Relaxed structures from a DFT study of the reaction O-Zr(C5H5)(NMe2)2* + H → O-Zr(C5H5)(NMe2)(NMeCH2)* + H2 (hydrogen abstraction by a radical; following O-H* + ZrCp(NMe2)3 → O-Zr(C5H5)(NMe2)2* + HNMe2; the grafted Zr is bonded to one O of the surface) on α-cristobalite SiO2(101) with 4.9 single silanols per nm²

They can include metastable forms, forms that only their symmetry keeps from distorting, and reference structures, such as a clean host or a free molecule. Many lattices were held, and may come from another functional. Learned potentials proposed many of the starting structures, and made any amorphous part.

A free molecule (11 C, 23 H, 3 N and 1 Zr atoms), relaxed in r2SCAN+rVV10:
38
pbc="F F F"
Zr -0.211 0.129 0.09
C -1.276 2.439 0.571
C -1.265 1.75 1.81
C -2.14 0.646 1.705
C -2.678 0.642 0.396
C -2.149 1.757 -0.301
H -0.702 3.324 0.33
H -0.686 2.016 2.684
H -2.342 -0.081 2.479
H -3.379 -0.079 -0.005
H -2.366 2.023 -1.327
C 2.679 0.35 -0.269
N 1.603 1.052 0.418
C 2.108 2.237 1.069
H 3.155 0.982 -1.036
H 3.466 0.037 0.436
H 2.306 -0.551 -0.769
H 2.567 2.934 0.348
H 2.887 1.987 1.807
H 1.312 2.767 1.592
C -0.436 -1.628 -2.553
N -0.2 -0.347 -1.928
C -0.077 0.711 -2.906
H -1.368 -1.638 -3.144
H 0.382 -1.897 -3.243
H -0.504 -2.416 -1.799
H 0.747 0.515 -3.613
H -0.995 0.84 -3.506
H 0.139 1.67 -2.419
C 1.056 -2.21 1.798
N -0.042 -1.717 0.994
C -1.178 -2.611 1.049
H 1.405 -3.193 1.443
H 0.765 -2.334 2.855
H 1.9 -1.517 1.762
H -0.926 -3.609 0.657
H -1.549 -2.75 2.079
H -2.01 -2.23 0.445

A slab (9 C, 32 H, 2 N, 64 O, 32 Si and 1 Zr atoms), relaxed in r2SCAN+rVV10 with the first 40 atoms held:
140
Lattice="12.8567 0 0 -2.0524 12.6918 0 0 0 25" pbc="T T F"
H 7.08 2.814 6
H 3.353 5.987 6
H -0.375 9.16 6
H 8.755 12.333 6
H 1.73 0.184 6.474
H 10.859 3.357 6.474
H 7.132 6.53 6.474
H 3.405 9.703 6.474
O 5.86 1.102 7.332
O 2.133 4.275 7.332
O 11.262 7.448 7.332
O 7.535 10.621 7.332
Si 6.589 2.542 7.355
Si 2.862 5.715 7.355
Si -0.866 8.888 7.355
Si 8.264 12.061 7.355
Si 2.254 0.295 7.843
O 9.267 0.518 7.774
Si 11.383 3.467 7.843
O 5.539 3.691 7.774
Si 7.656 6.64 7.843
O 1.812 6.864 7.774
Si 3.929 9.813 7.843
O 10.941 10.037 7.774
O 0 2.816 7.898
O 9.129 5.989 7.898
O 5.402 9.162 7.898
O 1.675 12.335 7.898
Si 5.232 0.017 8.345
O 2.383 1.84 8.29
Si 1.505 3.19 8.345
O 11.512 5.013 8.29
Si 10.634 6.363 8.345
O 7.785 8.186 8.29
Si 6.907 9.536 8.345
O 4.058 11.358 8.29
O 7.806 2.577 8.414
O 4.078 5.75 8.414
O 0.351 8.923 8.414
O 9.481 12.096 8.414
Si 9.109 1.722 8.851
O 10.409 2.679 8.866
Si 5.377 4.891 8.86
O 6.681 5.846 8.866
Si 1.649 8.065 8.853
O 2.954 9.018 8.867
Si 10.778 11.238 8.851
O -0.773 12.19 8.867
O 5.22 0.622 9.849
O 1.533 3.872 9.798
O 10.665 7.006 9.823
O 6.955 10.167 9.824
O 1.443 7.487 10.35
O 10.545 10.67 10.345
O 8.939 1.157 10.355
O 5.184 4.336 10.371
O 0.137 2.143 11.179
Si 0.872 3.59 11.233
O 9.178 5.352 11.219
O 5.463 8.51 11.22
Si 4.597 0.397 11.327
Si 9.983 6.758 11.257
Si 6.263 9.922 11.252
O 1.743 11.683 11.35
O -0.194 4.757 11.577
O 8.975 7.973 11.59
O 5.258 11.146 11.551
O 3.605 1.619 11.691
Si 9.421 1.383 11.886
Si 5.647 4.539 11.914
Si 1.907 7.684 11.888
Si 11.052 10.861 11.87
O 10.902 0.797 12.142
O 3.388 7.08 12.12
O -0.35 10.203 12.056
O 7.125 3.937 12.157
Si 12.461 1.144 12.347
O 9.512 2.95 12.27
O 2.041 3.652 12.336
O 5.768 6.108 12.299
O 2.018 9.235 12.305
O -1.663 12.425 12.264
O 5.796 0.406 12.42
Si 8.671 4.322 12.372
O 11.134 6.754 12.396
Si 4.926 7.483 12.361
O 7.405 9.928 12.4
Si 1.174 10.615 12.438
Si -0.405 5.874 12.733
Si 8.739 9.082 12.748
Si 5.083 12.246 12.732
O 8.379 0.584 12.827
Si 3.322 2.769 12.805
O 0.869 6.867 12.83
O 9.994 10.1 12.841
O 4.612 3.755 12.88
O -0.13 1.884 13.78
O 8.911 5.032 13.826
O 5.106 8.219 13.814
O 1.312 11.206 13.915
H 0.81 1.964 14.034
H 9.825 4.993 14.149
O -0.745 5.132 14.146
H 4.856 10.508 14.091
O 2.825 2.165 14.21
H -0.441 4.218 14.234
H 8.702 7.415 14.24
H 6.006 8.211 14.173
O 8.428 8.339 14.166
O 4.958 11.468 14.153
H 1.396 0.021 14.947
H 3.281 1.53 14.878
H 10.769 11.685 14.96
H 5.761 0.503 15.349
H 3.029 8.845 15.279
C -1.357 12.183 15.611
H 5.346 2.184 15.723
Zr 1.287 11.403 15.908
C 5.251 1.144 16.073
H 0.171 0.262 16.194
N 3.846 0.762 16.2
C 2.754 9.384 16.176
H 4.359 10.928 16.34
N -0.654 11.234 16.462
H 10.548 9.945 16.62
C 3.463 10.475 16.74
H 0.871 8.379 16.814
H 5.784 1.067 17.033
H 3.226 2.64 16.959
C 1.622 9.138 16.988
C 3.186 1.572 17.22
H 2.135 1.288 17.316
C -1.572 10.457 17.258
H -1.043 9.701 17.839
C 2.773 10.895 17.901
H 10.721 11.096 17.955
C 1.636 10.073 18.054
H 3.664 1.453 18.204
H 3.058 11.717 18.546
H 0.899 10.157 18.84

A slab (9 C, 32 H, 2 N, 64 O, 32 Si and 1 Zr atoms), relaxed in r2SCAN+rVV10 with the first 40 atoms held:
140
Lattice="12.8567 0 0 -2.0524 12.6918 0 0 0 25" pbc="T T F"
H 7.08 2.814 6
H 3.353 5.987 6
H -0.375 9.16 6
H 8.755 12.333 6
H 1.73 0.184 6.474
H 10.859 3.357 6.474
H 7.132 6.53 6.474
H 3.405 9.703 6.474
O 5.86 1.102 7.332
O 2.133 4.275 7.332
O 11.262 7.448 7.332
O 7.535 10.621 7.332
Si 6.589 2.542 7.355
Si 2.862 5.715 7.355
Si -0.866 8.888 7.355
Si 8.264 12.061 7.355
Si 2.254 0.295 7.843
O 9.267 0.518 7.774
Si 11.383 3.467 7.843
O 5.539 3.691 7.774
Si 7.656 6.64 7.843
O 1.812 6.864 7.774
Si 3.929 9.813 7.843
O 10.941 10.037 7.774
O 0 2.816 7.898
O 9.129 5.989 7.898
O 5.402 9.162 7.898
O 1.675 12.335 7.898
Si 5.232 0.017 8.345
O 2.383 1.84 8.29
Si 1.505 3.19 8.345
O 11.512 5.013 8.29
Si 10.634 6.363 8.345
O 7.785 8.186 8.29
Si 6.907 9.536 8.345
O 4.058 11.358 8.29
O 7.806 2.577 8.414
O 4.078 5.75 8.414
O 0.351 8.923 8.414
O 9.481 12.096 8.414
Si 10.777 11.238 8.846
Si 9.11 1.721 8.853
O 10.409 2.68 8.865
Si 5.377 4.892 8.859
O 6.682 5.846 8.866
Si 1.65 8.066 8.855
O 2.955 9.019 8.866
O -0.773 12.189 8.868
O 1.522 3.86 9.805
O 10.666 7.008 9.822
O 6.955 10.172 9.822
O 5.221 0.616 9.851
O 10.53 10.649 10.327
O 8.949 1.155 10.358
O 5.187 4.333 10.367
O 1.453 7.509 10.362
O 0.126 2.152 11.222
Si 0.87 3.594 11.248
O 9.192 5.339 11.214
O 5.454 8.515 11.206
Si 6.257 9.925 11.246
Si 4.593 0.404 11.329
Si 9.982 6.754 11.254
O 1.726 11.696 11.36
O 5.253 11.149 11.55
O -0.186 4.773 11.586
O 8.956 7.956 11.584
O 3.611 1.638 11.681
Si 11.037 10.842 11.848
Si 9.424 1.376 11.893
Si 5.654 4.543 11.908
Si 1.91 7.708 11.904
O -0.363 10.182 12.031
O 3.389 7.105 12.143
O 10.902 0.789 12.166
O 7.131 3.941 12.153
O -1.666 12.404 12.233
O 9.514 2.943 12.277
O 2.045 3.663 12.343
O 5.772 6.115 12.282
O 2.014 9.259 12.336
O 5.786 0.4 12.43
Si 12.466 1.122 12.372
Si 8.678 4.318 12.371
O 11.13 6.764 12.395
Si 4.935 7.491 12.358
O 7.395 9.923 12.397
Si 1.145 10.626 12.436
Si -0.404 5.893 12.736
Si 8.725 9.069 12.739
Si 5.077 12.241 12.736
O 8.372 0.581 12.825
Si 3.329 2.781 12.804
O 0.866 6.89 12.837
O 9.984 10.081 12.822
O 4.619 3.768 12.878
O -0.102 1.799 13.827
O 8.917 5.035 13.822
O 5.154 8.225 13.807
O 1.206 11.24 13.916
H 0.838 1.836 14.091
H 9.829 4.991 14.148
H 4.948 10.498 14.115
O 2.855 2.166 14.21
O -0.75 5.165 14.156
H 8.696 7.408 14.238
H 6.059 8.196 14.153
O 8.408 8.327 14.156
O 4.941 11.464 14.157
H -0.377 4.285 14.296
H -1.371 11.29 14.589
H 3.373 1.571 14.871
H 3.304 9.182 15.15
H 5.919 0.474 15.293
H 10.364 12.276 15.529
H 5.576 2.184 15.616
C -1.757 11.462 15.594
H 10.571 10.55 15.912
Zr 1.255 11.555 15.878
C 5.447 1.16 15.997
C 2.87 9.575 16.06
N 4.03 0.842 16.157
H 0.99 8.391 16.237
N -0.672 11.799 16.501
C 1.646 9.157 16.632
H 4.317 11.148 16.679
H 3.612 2.767 16.925
C 3.401 10.605 16.867
H 5.988 1.091 16.953
H 2.358 1.553 17.227
C 3.437 1.71 17.173
C 1.43 9.914 17.81
C -1.153 11.998 17.85
H 0.18 0.138 17.891
C 2.51 10.815 17.952
H 3.872 1.53 18.169
H -1.667 11.102 18.235
H 0.58 9.826 18.472
H -0.332 12.239 18.532
H 2.638 11.541 18.745

A slab (9 C, 32 H, 2 N, 64 O, 32 Si and 1 Zr atoms), relaxed in r2SCAN+rVV10 with the first 40 atoms held:
140
Lattice="12.8567 0 0 -2.0524 12.6918 0 0 0 25" pbc="T T F"
H 7.08 2.814 6
H 3.353 5.987 6
H -0.375 9.16 6
H 8.755 12.333 6
H 1.73 0.184 6.474
H 10.859 3.357 6.474
H 7.132 6.53 6.474
H 3.405 9.703 6.474
O 5.86 1.102 7.332
O 2.133 4.275 7.332
O 11.262 7.448 7.332
O 7.535 10.621 7.332
Si 6.589 2.542 7.355
Si 2.862 5.715 7.355
Si -0.866 8.888 7.355
Si 8.264 12.061 7.355
Si 2.254 0.295 7.843
O 9.267 0.518 7.774
Si 11.383 3.467 7.843
O 5.539 3.691 7.774
Si 7.656 6.64 7.843
O 1.812 6.864 7.774
Si 3.929 9.813 7.843
O 10.941 10.037 7.774
O 0 2.816 7.898
O 9.129 5.989 7.898
O 5.402 9.162 7.898
O 1.675 12.335 7.898
Si 5.232 0.017 8.345
O 2.383 1.84 8.29
Si 1.505 3.19 8.345
O 11.512 5.013 8.29
Si 10.634 6.363 8.345
O 7.785 8.186 8.29
Si 6.907 9.536 8.345
O 4.058 11.358 8.29
O 7.806 2.577 8.414
O 4.078 5.75 8.414
O 0.351 8.923 8.414
O 9.481 12.096 8.414
Si 9.108 1.721 8.849
O 10.408 2.679 8.864
Si 5.377 4.888 8.855
O 6.679 5.846 8.867
Si 1.651 8.069 8.861
O 2.958 9.017 8.865
Si 10.777 11.239 8.851
O -0.774 12.191 8.867
O 5.28 0.646 9.826
O 1.529 3.841 9.819
O 10.658 7.005 9.825
O 6.914 10.158 9.833
O 8.931 1.153 10.349
O 5.178 4.288 10.345
O 10.541 10.675 10.346
O 1.455 7.547 10.382
O 0.066 2.172 11.223
O 9.14 5.373 11.219
O 1.745 11.672 11.218
Si 4.598 0.389 11.261
Si 0.853 3.589 11.255
Si 9.961 6.769 11.254
O 5.446 8.542 11.305
Si 6.24 9.959 11.283
O 3.566 1.605 11.545
O -0.162 4.801 11.589
O 8.961 7.992 11.583
O 5.254 11.194 11.591
Si 9.39 1.394 11.882
Si 5.627 4.505 11.887
Si 1.893 7.751 11.932
Si 11.043 10.878 11.871
O -0.346 10.249 12.052
O 10.857 0.781 12.161
O 9.515 2.968 12.236
O 7.108 3.922 12.16
O 5.716 6.077 12.231
O 3.359 7.127 12.19
O -1.686 12.443 12.262
O 5.733 0.417 12.412
Si 12.409 1.141 12.372
O 2.013 3.596 12.382
Si 8.653 4.326 12.364
O 11.106 6.758 12.399
Si 4.917 7.469 12.405
O 1.998 9.301 12.383
O 7.414 9.974 12.4
Si 1.173 10.698 12.392
Si 3.32 2.695 12.715
Si -0.415 5.911 12.743
Si 8.732 9.106 12.737
O 8.323 0.649 12.829
O 4.588 3.699 12.841
O 10.004 10.098 12.843
Si 5.038 12.285 12.781
O 0.832 6.935 12.851
O -0.192 1.84 13.828
O 8.89 5.018 13.826
O 1.29 11.523 13.777
O 5.159 8.056 13.904
H 3.122 0.933 14.061
H 0.731 1.82 14.127
O 2.956 1.892 14.09
H 9.806 4.992 14.142
H 6.08 8.257 14.124
H -0.432 4.253 14.248
O -0.749 5.161 14.153
O 8.392 8.368 14.155
O 4.887 11.56 14.193
H 8.695 7.457 14.263
H 1.793 11.172 14.61
H 5.07 0.52 15.092
H 2.957 8.815 15.086
H 6.003 1.998 15.313
H 1.207 9.016 15.253
C 2.174 9.196 15.749
H 7.189 9.932 15.846
C 5.453 1.216 15.856
N 2.37 10.621 16.014
Zr 4.38 11.328 16.108
H 4.573 1.674 16.327
H 5.126 8.283 16.346
H 0.337 10.993 16.474
C 6.464 10.044 16.643
H 2.183 8.602 16.675
N 6.289 0.521 16.826
C 5.382 9.168 16.912
C 1.337 11.124 16.914
H 1.483 12.189 17.112
H 7.375 2.245 17.356
C 6.418 11.094 17.59
H 7.1 11.932 17.64
C 6.81 1.424 17.822
H 1.345 10.593 17.879
C 4.676 9.673 18.03
H 5.998 1.882 18.408
C 5.314 10.86 18.448
H 7.475 0.903 18.51
H 3.793 9.234 18.473
H 4.998 11.489 19.268

A slab (9 C, 32 H, 2 N, 64 O, 32 Si and 1 Zr atoms), relaxed in r2SCAN+rVV10 with the first 40 atoms held:
140
Lattice="12.8567 0 0 -2.0524 12.6918 0 0 0 25" pbc="T T F"
H 7.08 2.814 6
H 3.353 5.987 6
H -0.375 9.16 6
H 8.755 12.333 6
H 1.73 0.184 6.474
H 10.859 3.357 6.474
H 7.132 6.53 6.474
H 3.405 9.703 6.474
O 5.86 1.102 7.332
O 2.133 4.275 7.332
O 11.262 7.448 7.332
O 7.535 10.621 7.332
Si 6.589 2.542 7.355
Si 2.862 5.715 7.355
Si -0.866 8.888 7.355
Si 8.264 12.061 7.355
Si 2.254 0.294 7.843
O 9.266 0.518 7.774
Si 11.383 3.467 7.843
O 5.539 3.691 7.774
Si 7.656 6.64 7.843
O 1.812 6.864 7.774
Si 3.929 9.813 7.843
O 10.942 10.037 7.774
O 0 2.816 7.898
O 9.129 5.989 7.898
O 5.402 9.162 7.898
O 1.675 12.335 7.898
Si 5.232 0.017 8.345
O 2.383 1.84 8.29
Si 1.505 3.19 8.345
O 11.512 5.013 8.29
Si 10.634 6.363 8.345
O 7.785 8.186 8.29
Si 6.907 9.536 8.345
O 4.058 11.358 8.29
O 7.806 2.577 8.414
O 4.078 5.75 8.414
O 0.351 8.923 8.414
O 9.48 12.096 8.414
Si 9.109 1.721 8.852
O 10.409 2.679 8.866
Si 5.376 4.891 8.861
O 6.681 5.846 8.866
Si 1.649 8.064 8.853
O 2.955 9.018 8.867
Si 10.777 11.238 8.851
O -0.773 12.19 8.867
O 5.222 0.625 9.848
O 1.533 3.871 9.799
O 10.665 7.006 9.823
O 6.955 10.167 9.825
O 1.444 7.485 10.349
O 10.543 10.669 10.344
O 8.94 1.156 10.356
O 5.183 4.335 10.371
O 0.14 2.142 11.182
Si 0.875 3.588 11.235
O 9.181 5.348 11.218
O 5.469 8.505 11.221
Si 4.6 0.393 11.325
Si 9.985 6.755 11.257
Si 6.267 9.918 11.254
O 1.748 11.677 11.338
O -0.19 4.755 11.58
O 8.976 7.969 11.592
O 5.259 11.14 11.557
O 3.604 1.61 11.697
Si 9.422 1.38 11.887
Si 5.648 4.533 11.914
Si 1.91 7.682 11.887
Si 11.054 10.858 11.868
O -0.347 10.2 12.049
O 10.904 0.795 12.143
O 3.391 7.078 12.118
O 7.127 3.932 12.153
Si 12.463 1.14 12.348
O 9.514 2.947 12.271
O 2.045 3.648 12.338
O 5.769 6.102 12.302
O 2.022 9.233 12.303
O -1.661 12.422 12.262
O 5.797 0.401 12.419
Si 8.673 4.319 12.371
O 11.137 6.752 12.395
Si 4.929 7.479 12.361
O 7.409 9.926 12.4
Si 1.177 10.612 12.428
Si -0.402 5.873 12.734
Si 8.742 9.079 12.749
Si 5.085 12.243 12.735
O 8.381 0.581 12.826
Si 3.323 2.763 12.809
O 0.872 6.866 12.83
O 10 10.096 12.841
O 4.616 3.747 12.881
O -0.128 1.876 13.784
O 8.91 5.03 13.825
O 5.11 8.214 13.815
O 1.315 11.21 13.903
H 0.812 1.959 14.036
H 9.823 4.991 14.149
O -0.742 5.134 14.149
H 4.86 10.511 14.102
O 2.822 2.164 14.216
H -0.436 4.222 14.24
H 8.705 7.414 14.242
H 6.009 8.207 14.174
O 8.432 8.338 14.168
O 4.959 11.471 14.16
H 3.262 1.522 14.885
H 10.76 11.661 14.938
H 1.38 0.007 14.968
H 3.082 8.868 15.244
H 5.723 0.513 15.338
C -1.373 12.141 15.61
H 5.296 2.181 15.754
Zr 1.274 11.375 15.897
C 5.213 1.132 16.081
C 2.781 9.384 16.147
H 0.146 0.197 16.215
N 3.814 0.734 16.211
H 4.349 10.957 16.367
N -0.668 11.17 16.433
H 10.547 9.859 16.526
H 0.91 8.325 16.731
C 3.458 10.476 16.746
C 1.641 9.096 16.934
H 5.756 1.039 17.034
H 3.18 2.59 17.01
C -1.585 10.353 17.19
C 3.156 1.518 17.252
H 2.109 1.219 17.355
H -1.052 9.582 17.746
C 2.741 10.856 17.905
H 10.696 10.959 17.907
C 1.619 10.007 18.021
H 3.646 1.387 18.229
H 2.998 11.668 18.572
H 0.868 10.059 18.795

A slab (9 C, 32 H, 2 N, 64 O, 32 Si and 1 Zr atoms), relaxed in r2SCAN+rVV10 with the first 40 atoms held:
140
Lattice="12.8567 0 0 -2.0524 12.6918 0 0 0 27.5" pbc="T T F"
H 7.08 2.814 6
H 3.353 5.987 6
H -0.375 9.16 6
H 8.755 12.333 6
H 1.73 0.184 6.474
H 10.859 3.357 6.474
H 7.132 6.53 6.474
H 3.405 9.703 6.474
O 5.86 1.102 7.332
O 2.133 4.275 7.332
O 11.262 7.448 7.332
O 7.535 10.621 7.332
Si 6.589 2.542 7.355
Si 2.862 5.715 7.355
Si -0.866 8.888 7.355
Si 8.264 12.061 7.355
Si 2.254 0.294 7.843
O 9.266 0.518 7.774
Si 11.383 3.467 7.843
O 5.539 3.691 7.774
Si 7.656 6.64 7.843
O 1.812 6.864 7.774
Si 3.929 9.813 7.843
O 10.942 10.037 7.774
O 0 2.816 7.898
O 9.129 5.989 7.898
O 5.402 9.162 7.898
O 1.675 12.335 7.898
Si 5.232 0.017 8.345
O 2.383 1.84 8.29
Si 1.505 3.19 8.345
O 11.512 5.013 8.29
Si 10.634 6.363 8.345
O 7.785 8.186 8.29
Si 6.907 9.536 8.345
O 4.058 11.358 8.29
O 7.806 2.577 8.414
O 4.078 5.75 8.414
O 0.351 8.923 8.414
O 9.48 12.096 8.414
Si 9.109 1.721 8.852
O 10.409 2.678 8.866
Si 5.376 4.891 8.861
O 6.681 5.846 8.866
Si 1.649 8.064 8.854
O 2.955 9.018 8.867
Si 10.777 11.239 8.851
O -0.773 12.19 8.867
O 5.223 0.627 9.847
O 1.535 3.871 9.799
O 10.666 7.005 9.824
O 6.957 10.167 9.824
O 1.442 7.484 10.349
O 10.544 10.669 10.344
O 8.938 1.156 10.356
O 5.183 4.335 10.37
O 0.14 2.142 11.179
Si 0.877 3.588 11.234
O 9.185 5.349 11.224
O 5.473 8.503 11.221
Si 4.601 0.393 11.324
Si 9.99 6.756 11.26
Si 6.27 9.917 11.255
O 1.751 11.676 11.333
O -0.187 4.756 11.579
O 8.981 7.969 11.598
O 5.261 11.138 11.557
O 3.603 1.608 11.698
Si 9.422 1.38 11.886
Si 5.649 4.532 11.913
Si 1.912 7.681 11.886
Si 11.056 10.86 11.867
O -0.344 10.202 12.046
O 10.904 0.793 12.138
O 3.393 7.077 12.111
O 7.129 3.931 12.151
Si 12.462 1.141 12.345
O 9.516 2.946 12.272
O 2.046 3.647 12.337
O 5.77 6.101 12.302
O 2.024 9.232 12.299
O -1.659 12.424 12.26
O 5.799 0.399 12.418
Si 8.674 4.318 12.373
O 11.142 6.752 12.397
Si 4.93 7.477 12.359
O 7.413 9.926 12.401
Si 1.181 10.613 12.424
Si -0.398 5.872 12.736
Si 5.086 12.242 12.734
O 8.382 0.58 12.827
Si 3.323 2.762 12.81
O 0.876 6.865 12.832
Si 8.747 9.081 12.753
O 10.003 10.099 12.843
O 4.617 3.745 12.881
O -0.131 1.879 13.779
O 8.906 5.026 13.829
O 5.107 8.212 13.813
O 1.323 11.211 13.898
H 0.809 1.959 14.035
O -0.735 5.131 14.15
H 4.856 10.51 14.102
O 2.822 2.165 14.217
H -0.433 4.217 14.238
H 9.817 4.984 14.158
H 8.707 7.419 14.248
H 6.005 8.206 14.174
O 8.438 8.344 14.174
O 4.96 11.47 14.159
H 3.264 1.523 14.884
H 10.766 11.67 14.922
H 1.388 0.014 14.956
H 3.08 8.858 15.241
H 5.728 0.507 15.33
C -1.367 12.148 15.595
H 5.305 2.177 15.745
Zr 1.28 11.375 15.891
C 5.222 1.129 16.073
C 2.778 9.376 16.143
H 0.152 0.203 16.202
N 3.822 0.733 16.208
H 4.354 10.942 16.368
N -0.665 11.174 16.417
H 10.553 9.858 16.494
H 0.901 8.323 16.725
C 3.459 10.466 16.742
C 1.635 9.092 16.928
H 5.767 1.035 17.025
H 3.19 2.589 17.011
C -1.584 10.351 17.165
C 3.169 1.516 17.253
H 2.123 1.216 17.361
H -1.054 9.577 17.72
C 2.741 10.849 17.9
H 10.691 10.951 17.881
C 1.615 10.004 18.014
H 3.665 1.386 18.227
H 2.999 11.661 18.566
H 0.862 10.058 18.788

A slab (9 C, 33 H, 2 N, 64 O, 32 Si and 1 Zr atoms, net moment 1 μB), relaxed in r2SCAN+rVV10 with the first 40 atoms held:
141
Lattice="12.8567 0 0 -2.0524 12.6918 0 0 0 27.5" pbc="T T F"
H 7.08 2.814 6
H 3.353 5.987 6
H -0.375 9.16 6
H 8.755 12.333 6
H 1.73 0.184 6.474
H 10.859 3.357 6.474
H 7.132 6.53 6.474
H 3.405 9.703 6.474
O 5.86 1.102 7.332
O 2.133 4.275 7.332
O 11.262 7.448 7.332
O 7.535 10.621 7.332
Si 6.589 2.542 7.355
Si 2.862 5.715 7.355
Si -0.866 8.888 7.355
Si 8.264 12.061 7.355
Si 2.254 0.294 7.843
O 9.266 0.518 7.774
Si 11.383 3.467 7.843
O 5.539 3.691 7.774
Si 7.656 6.64 7.843
O 1.812 6.864 7.774
Si 3.929 9.813 7.843
O 10.942 10.037 7.774
O 0 2.816 7.898
O 9.129 5.989 7.898
O 5.402 9.162 7.898
O 1.675 12.335 7.898
Si 5.232 0.017 8.345
O 2.383 1.84 8.29
Si 1.505 3.19 8.345
O 11.512 5.013 8.29
Si 10.634 6.363 8.345
O 7.785 8.186 8.29
Si 6.907 9.536 8.345
O 4.058 11.358 8.29
O 7.806 2.577 8.414
O 4.078 5.75 8.414
O 0.351 8.923 8.414
O 9.48 12.096 8.414
Si 9.109 1.721 8.852
O 10.409 2.678 8.866
Si 5.376 4.891 8.861
O 6.681 5.846 8.866
Si 1.649 8.064 8.854
O 2.955 9.018 8.867
Si 10.777 11.239 8.851
O -0.773 12.19 8.867
O 5.222 0.625 9.847
O 1.537 3.869 9.8
O 10.664 7.005 9.824
O 6.958 10.168 9.824
O 1.442 7.485 10.35
O 10.543 10.671 10.345
O 8.937 1.154 10.355
O 5.184 4.334 10.37
O 0.142 2.138 11.177
Si 0.878 3.584 11.235
O 9.187 5.347 11.225
O 5.477 8.501 11.219
Si 4.602 0.391 11.325
Si 9.99 6.755 11.261
Si 6.272 9.917 11.254
O 1.753 11.673 11.336
O -0.187 4.751 11.581
O 8.982 7.968 11.601
O 5.26 11.135 11.556
O 3.604 1.606 11.699
Si 9.423 1.376 11.885
Si 5.651 4.531 11.913
Si 1.913 7.678 11.887
Si 11.056 10.86 11.869
O -0.344 10.201 12.045
O 10.905 0.79 12.134
O 3.395 7.077 12.11
O 7.13 3.93 12.152
Si 12.462 1.139 12.344
O 9.516 2.942 12.269
O 2.046 3.641 12.341
O 5.772 6.099 12.303
O 2.023 9.229 12.305
O -1.658 12.423 12.266
O 5.8 0.4 12.418
Si 8.676 4.315 12.374
O 11.146 6.751 12.395
Si 4.933 7.476 12.358
O 7.414 9.928 12.399
Si 1.18 10.61 12.426
Si -0.397 5.869 12.736
Si 5.086 12.238 12.734
O 8.384 0.575 12.826
Si 3.327 2.759 12.811
O 0.879 6.859 12.832
Si 8.747 9.082 12.755
O 10.004 10.098 12.845
O 4.619 3.744 12.88
O -0.135 1.882 13.777
O 8.912 5.02 13.831
O 5.11 8.213 13.811
O 1.317 11.21 13.9
H 0.802 1.961 14.037
O -0.739 5.13 14.15
H 4.868 10.503 14.099
O 2.831 2.162 14.22
H -0.435 4.217 14.243
H 9.823 4.977 14.158
H 6.006 8.198 14.178
O 8.43 8.348 14.176
O 4.951 11.465 14.158
H 8.718 7.43 14.265
H 3.277 1.52 14.88
H 1.377 0.041 14.98
H 10.737 11.718 14.952
H 3.07 8.853 15.23
H 5.744 0.482 15.333
C -1.377 12.175 15.62
H 5.329 2.155 15.746
Zr 1.282 11.371 15.892
C 5.241 1.108 16.075
C 2.769 9.365 16.135
N 3.839 0.719 16.213
H 0.161 0.221 16.254
H 4.35 10.923 16.376
N -0.677 11.177 16.414
H 10.458 9.979 16.566
H 0.886 8.317 16.702
C 3.452 10.448 16.744
C 1.623 9.081 16.914
H 5.786 1.014 17.027
H 3.193 2.576 17
C -1.581 10.385 17.181
C 3.188 1.507 17.256
H 2.147 1.196 17.382
H -1.076 9.569 17.698
C 2.731 10.826 17.902
C 1.601 9.986 18.006
H 10.765 11.023 17.978
H 3.697 1.394 18.224
H 2.991 11.632 18.576
H 0.847 10.038 18.779
H 10.175 11.94 18.89
